Relaxed point defects in Hg2ZnSe3 (Cc)

Each is one defect in a periodic cell, named by the atoms that it adds and removes. Nearby atoms may have rearranged, and its site needn't be the most stable one. Unless it was free, the lattice is the bulk crystal's, which may come from another functional.

One interstitial Al atom (AlHg16Se24Zn8, charge +3), relaxed in r2SCAN+rVV10:
49
Lattice="-6.0222 6.3553 6.8754 -6.0222 -6.3553 6.8754 8.5578 6.3553 6.8797" pbc="T T T"
Se 0.213 1.014 2.604
Hg -1.193 -1.054 3.42
Se -4.951 0.939 5.889
Se -4.701 5.239 6.043
Se -4.991 -2.968 6.066
Se -1.058 -1.132 6.08
Se 2.606 5.454 6.054
Se -1.168 3.323 6.202
Hg -2.466 0.952 6.621
Hg 1.666 3.127 6.63
Hg -2.486 -3.236 6.815
Zn -2.45 5.38 6.839
Hg -6.006 3.138 6.878
Zn 4.906 5.394 6.876
Al -1.115 3.224 8.608
Se -2.257 5.282 9.34
Se 4.889 5.566 9.321
Se -6.008 -0.81 9.374
Se 1.14 3.054 9.431
Se -2.32 -3.408 9.474
Se -2.239 1.262 9.468
Se -6.181 3.005 9.508
Se 1.436 7.533 9.455
Hg -7.086 -3.125 9.868
Hg -3.63 -1.353 10.348
Zn 3.696 7.422 10.334
Zn -7.319 1.022 10.353
Zn 0.067 0.997 10.396
Hg 4.136 3.349 10.397
Zn -3.566 7.44 10.361
Hg -3.827 3.298 10.524
Hg 0.439 5.449 10.553
Se -7.326 0.933 12.781
Se 0.09 0.917 12.806
Se -3.532 7.161 12.768
Se 0.021 9.766 12.976
Se -3.595 3.397 13.092
Se 0.171 5.246 13.104
Hg 2.616 1.036 13.648
Hg -4.895 1.186 13.67
Hg -1.021 7.506 13.682
Hg -1.074 3.004 13.822
Zn -4.826 5.369 13.816
Zn 2.491 5.404 13.796
Se -4.795 5.508 16.235
Se -1.026 7.449 16.363
Se -1.116 3.048 16.479
Hg -2.312 5.302 17.135
Hg -5.824 3.315 17.24

One interstitial Al atom (AlHg16Se24Zn8, charge +1), loosely relaxed in r2SCAN+rVV10:
49
Lattice="-6.0222 6.3553 6.8754 -6.0222 -6.3553 6.8754 8.5578 6.3553 6.8797" pbc="T T T"
Se 0.318 1.059 2.172
Hg -0.891 -0.865 3.344
Hg -0.828 3.046 3.304
Se -4.958 0.911 5.793
Se -1.1 -1.003 6.001
Se -1.192 3.302 5.961
Se 2.403 5.142 6.104
Se -4.796 -2.98 6.45
Se -4.565 5.168 6.521
Hg -2.475 1.142 6.683
Zn 4.684 5.313 6.825
Hg 1.243 2.904 6.932
Zn -5.983 -0.948 6.98
Hg -5.971 2.987 7.003
Zn -2.204 5.209 7.065
Se 5.01 5.568 9.254
Se 1.458 7.479 9.347
Se -6.161 -0.849 9.411
Se -2.571 1.081 9.356
Se -2.238 5.379 9.481
Se 1.189 2.916 9.581
Se -6.243 2.985 9.623
Se -2.295 -3.315 9.651
Al 2.574 1.011 10.159
Zn -3.546 7.351 10.194
Zn 3.712 7.41 10.236
Hg -3.642 -1.144 10.315
Zn -0.395 1.028 10.283
Hg -3.656 3.299 10.298
Zn -7.316 0.993 10.483
Hg 0.25 5.474 10.485
Hg 0.298 9.519 10.473
Hg 4.255 3.836 10.905
Hg 2.443 1 12.613
Se -0.357 0.914 12.733
Se -3.58 7.218 12.678
Se -7.35 0.888 12.884
Se -3.791 3.434 12.957
Se 0.251 5.285 13.073
Se 0.048 9.766 13.054
Hg -4.753 1.072 13.458
Hg -1.263 3.198 13.579
Hg -1.103 7.48 13.634
Zn -4.87 5.467 13.759
Hg -8.173 3.184 13.915
Se -4.855 5.575 16.221
Se -0.974 2.904 16.255
Se -1.16 7.427 16.399
Hg -1.582 4.77 17.82

One interstitial Al atom (AlHg16Se24Zn8, charge +2, atomic moments summing to 0.6 μB), loosely relaxed in r2SCAN+rVV10:
49
Lattice="-6.0222 6.3553 6.8754 -6.0222 -6.3553 6.8754 8.5578 6.3553 6.8797" pbc="T T T"
Se 0.295 1.066 2.191
Hg -0.886 -0.88 3.386
Hg -0.83 3.064 3.368
Se -4.902 0.884 5.817
Se -1.036 -1.014 6.044
Se -1.172 3.334 6.007
Se 2.47 5.172 6.09
Se -4.798 -2.947 6.299
Se -4.631 5.145 6.344
Hg -2.4 1.134 6.691
Zn 4.748 5.32 6.824
Zn -6.039 -0.942 6.958
Hg -5.977 2.929 7.003
Hg 1.285 2.986 6.997
Zn -2.278 5.259 7.007
Se 5.045 5.639 9.239
Se -6.172 -0.855 9.39
Se -2.553 1.087 9.37
Se -2.293 5.371 9.429
Se 1.431 7.473 9.351
Se -2.33 -3.301 9.603
Se -6.241 2.991 9.61
Se 1.223 2.931 9.669
Zn -0.362 0.992 10.226
Zn -3.533 7.357 10.161
Hg -3.658 -1.13 10.298
Al 2.554 1.022 10.313
Hg -3.666 3.294 10.318
Zn 3.667 7.414 10.263
Zn -7.326 0.992 10.449
Hg 0.149 5.523 10.503
Hg 0.214 9.465 10.502
Hg 4.291 3.767 10.719
Se -0.238 0.902 12.683
Se -3.666 7.251 12.669
Se -7.344 0.889 12.848
Hg 2.445 1.049 12.994
Se -3.75 3.406 12.974
Se 0.202 5.323 13.088
Se 0.045 9.729 13.083
Hg -4.762 1.056 13.468
Hg -1.22 3.172 13.55
Hg -1.228 7.494 13.602
Zn -4.796 5.437 13.829
Hg -8.171 3.17 13.863
Se -0.935 2.825 16.224
Se -4.767 5.536 16.316
Se -1.213 7.431 16.442
Hg -1.587 4.779 17.636
